Relaxed crystal structures

CsKNi2F6 (P4/mmm), relaxed in r2SCAN+U:
{"group": "P4/mmm", "cell": {"a": 4.103, "c": 8.199}, "sites": [["Cs", "1a", 0, 0, 0], ["K", "1b", 0, 0, 0.5], ["Ni", "2h", 0.5, 0.5, 0.2568], ["F", "1c", 0.5, 0.5, 0], ["F", "1d", 0.5, 0.5, 0.5], ["F", "4i", 0, 0.5, 0.2659]]}

Cs2K2Ni3F10 (I4/mmm), relaxed in r2SCAN+U:
{"group": "I4/mmm", "cell": {"a": 4.129, "c": 29.781}, "sites": [["Cs", "4e", 0, 0, 0.4284], ["K", "4e", 0, 0, 0.2957], ["Ni", "2a", 0, 0, 0], ["Ni", "4e", 0, 0, 0.1423], ["F", "4c", 0, 0.5, 0], ["F", "4e", 0, 0, 0.0707], ["F", "4e", 0, 0, 0.2083], ["F", "8g", 0, 0.5, 0.1442]]}

Cs2K2Ni3F10 (I4/mmm), relaxed in r2SCAN+U:
{"group": "I4/mmm", "cell": {"a": 4.09, "c": 30.816}, "sites": [["K", "4e", 0, 0, 0.4359], ["Cs", "4e", 0, 0, 0.2991], ["Ni", "2a", 0, 0, 0], ["Ni", "4e", 0, 0, 0.1293], ["F", "4c", 0, 0.5, 0], ["F", "4e", 0, 0, 0.0645], ["F", "4e", 0, 0, 0.1942], ["F", "8g", 0, 0.5, 0.1282]]}

KNiZrF7 (Cmcm), relaxed in r2SCAN+U:
{"group": "Cmcm", "cell": {"a": 6.48, "b": 10.948, "c": 7.986}, "sites": [["K", "4a", 0, 0, 0], ["Ni", "4c", 0, 0.3171, 0.25], ["Zr", "4c", 0, 0.6856, 0.25], ["F", "4c", 0, 0.498, 0.25], ["F", "8g", 0.3117, 0.3432, 0.25], ["F", "8g", 0.195, 0.1342, 0.25], ["F", "8f", 0, 0.3047, 0.0034]]}

K2NiAlF6 (I4/mmm), relaxed in r2SCAN+U:
{"group": "I4/mmm", "cell": {"a": 5.453, "c": 9.059}, "sites": [["K", "4d", 0, 0.5, 0.25], ["Al", "2a", 0, 0, 0], ["Ni", "2b", 0, 0, 0.5], ["F", "4e", 0, 0, 0.1974], ["F", "8h", 0.2358, 0.2358, 0]]}

CsKNi2F6 (P4/mmm), relaxed in r2SCAN+U:
{"group": "P4/mmm", "cell": {"a": 5.814, "c": 4.081}, "sites": [["Cs", "1a", 0, 0, 0], ["K", "1c", 0.5, 0.5, 0], ["Ni", "2e", 0, 0.5, 0.5], ["F", "2f", 0, 0.5, 0], ["F", "4k", 0.2617, 0.2617, 0.5]]}

CsKNi2F6 (P4/mmm), relaxed in r2SCAN:
{"group": "P4/mmm", "cell": {"a": 4.086, "c": 8.163}, "sites": [["Cs", "1a", 0, 0, 0], ["K", "1b", 0, 0, 0.5], ["Ni", "2h", 0.5, 0.5, 0.2572], ["F", "1c", 0.5, 0.5, 0], ["F", "1d", 0.5, 0.5, 0.5], ["F", "4i", 0, 0.5, 0.2665]]}

Cs3K2Ni3F11 (P4mm), relaxed in r2SCAN+U:
{"group": "P4mm", "cell": {"a": 4.138, "c": 18.05}, "sites": [["Cs", "1b", 0.5, 0.5, 0], ["Cs", "1a", 0, 0, 0.5943], ["Cs", "1b", 0.5, 0.5, 0.7597], ["K", "1b", 0.5, 0.5, 0.2187], ["K", "1a", 0, 0, 0.3705], ["Ni", "1a", 0, 0, 0.1172], ["Ni", "1b", 0.5, 0.5, 0.4714], ["Ni", "1a", 0, 0, 0.8838], ["F", "1a", 0, 0, 0.0001], ["F", "2c", 0.5, 0, 0.12], ["F", "1a", 0, 0, 0.226], ["F", "1b", 0.5, 0.5, 0.3625], ["F", "2c", 0.5, 0, 0.4712], ["F", "1b", 0.5, 0.5, 0.5822], ["F", "1a", 0, 0, 0.7734], ["F", "2c", 0.5, 0, 0.8809]]}
